Relaxed surfaces of MgSc5Co4 (R-3m)

Miller indices refer to the conventional cell with roughly a = 4.6 Å, c = 28.1 Å. A slab's termination, or an adsorbate's site, needn't be the most stable one. Unless it was free, the lattice is the bulk crystal's, which may come from another functional.

A (0001) slab (16 Co, 4 Mg and 20 Sc atoms, net moment 5.4 μB), relaxed in r2SCAN:
40
Lattice="4.5532 0 0 0 7.8864 0 0 0 33.7852" pbc="T T F"
Mg 0 0.197 7.469
Sc 0 3.039 8.639
Sc 2.277 6.267 8.656
Co 2.277 1.31 9.272
Co 0 5.31 9.636
Sc 0 0.025 10.382
Sc 2.277 3.937 10.547
Co 0 2.652 11.212
Co 2.277 6.564 11.212
Sc 2.277 1.295 12.144
Sc 0 5.281 12.244
Co 0 0.015 13.055
Co 2.277 3.93 13.128
Sc 0 2.616 13.873
Sc 2.277 6.585 13.891
Co 2.277 1.311 14.994
Co 0 5.257 15.03
Sc 0 0 15.709
Sc 2.277 3.943 15.732
Mg 0 2.622 16.892
Mg 2.277 6.579 16.893
Sc 2.277 1.314 18.077
Sc 0 5.258 18.054
Co 0 0.003 18.792
Co 2.277 3.944 18.755
Sc 0 2.616 19.895
Sc 2.277 6.585 19.912
Co 2.277 1.3 20.73
Co 0 5.271 20.657
Sc 2.277 3.92 21.541
Sc 0 0.019 21.642
Co 0 2.637 22.573
Co 2.277 6.548 22.574
Sc 0 5.264 23.238
Sc 2.277 1.289 23.403
Co 2.277 3.891 24.149
Co 0 0.004 24.514
Sc 0 2.933 25.129
Sc 2.277 6.162 25.147
Mg 2.277 1.118 26.316

A (0001) slab (8 Co, 2 Mg and 10 Sc atoms, net moment 3 μB), relaxed in r2SCAN with the first 10 atoms held:
20
Lattice="4.5532 0 0 -2.2766 3.9432 0 0 0 32.611" pbc="T T F"
Sc 2.277 1.314 12.171
Co 0 0 13.09
Sc 0 2.629 13.88
Co 2.277 1.314 15.009
Sc 0 0 15.718
Mg 0 2.629 16.893
Sc 2.277 1.314 18.067
Co 0 0 18.777
Sc 0 2.629 19.905
Co 2.277 1.314 20.695
Mg 0 0 7.322
Sc 0 2.629 8.762
Co 2.277 1.314 9.332
Sc 0 0 10.437
Co 0 2.629 11.278
Sc 0 0 21.582
Co 0 2.629 22.574
Sc 2.277 1.314 23.338
Co 0 0 24.206
Sc 0 2.629 25.117

A (01-15) slab (32 Co, 8 Mg and 40 Sc atoms, net moment 7.1 μB), relaxed in r2SCAN with the first 30 atoms held:
80
Lattice="9.1064 0 0 2.2766 11.5045 0 0 0 27.8459" pbc="T T F"
Co 4.553 0.197 12.307
Co 9.106 0.197 12.307
Mg 2.277 2.494 12.305
Mg 6.83 2.494 12.305
Co 4.553 4.791 12.302
Co 9.106 4.791 12.302
Co 2.277 7.117 12.319
Co 6.83 7.117 12.319
Co 4.553 9.376 12.29
Co 9.106 9.376 12.29
Sc 2.277 0.029 13.792
Sc 6.83 0.029 13.792
Sc 2.277 9.274 13.82
Sc 6.83 9.274 13.82
Sc 4.553 7.12 13.923
Sc 9.106 7.12 13.923
Sc 2.277 4.967 14.026
Sc 6.83 4.967 14.026
Sc 4.553 2.707 14.054
Sc 9.106 2.707 14.054
Mg 4.553 0.242 15.541
Mg 9.106 0.242 15.541
Co 2.277 2.539 15.539
Co 6.83 2.539 15.539
Co 2.277 7.123 15.527
Co 6.83 7.123 15.527
Co 4.553 9.449 15.544
Co 9.106 9.449 15.544
Co 4.553 4.865 15.556
Co 9.106 4.865 15.556
Mg 4.606 2.298 7.6
Sc 6.979 0.256 7.723
Sc 6.768 9.392 7.733
Mg 7.031 4.538 7.848
Sc 2.53 9.477 7.793
Sc 9.324 7.05 7.882
Sc 4.478 6.76 7.993
Co 4.697 0.085 9.133
Co 2.308 2.129 9.129
Co 6.883 7.154 9.122
Co 9.163 9.361 9.06
Co 9.043 0.097 9.243
Co 6.713 2.321 9.242
Co 4.627 9.097 9.196
Co 2.328 7.336 9.278
Sc 9.053 2.46 10.379
Sc 4.538 2.379 10.55
Sc 2.324 4.995 10.512
Sc 4.59 11.481 10.464
Sc 6.825 0.033 10.688
Sc 6.807 4.985 10.703
Sc 6.871 9.359 10.748
Sc 9.123 7.162 10.826
Sc 2.274 9.411 10.799
Sc 4.565 7.172 10.896
Sc 9.095 7.069 16.95
Sc 2.279 4.83 17.046
Sc 4.536 7.079 17.02
Sc 6.789 4.882 17.098
Sc 6.853 9.255 17.143
Sc 4.558 2.703 17.158
Sc 6.845 0.357 17.296
Sc 2.229 9.245 17.334
Sc 9.07 2.759 17.382
Sc 2.33 0.276 17.467
Co 4.67 0.415 18.604
Co 2.34 2.639 18.603
Co 9.032 5.144 18.65
Co 2.225 6.905 18.568
Co 9.075 0.607 18.716
Co 6.686 2.651 18.713
Co 6.777 7.087 18.724
Co 4.496 4.88 18.786
Sc 9.182 7.48 19.853
Sc 4.336 7.19 19.964
Mg 6.629 9.702 19.998
Sc 4.404 2.48 20.123
Sc 2.023 4.763 20.053
Sc 6.891 4.849 20.113
Mg 6.777 0.438 20.246
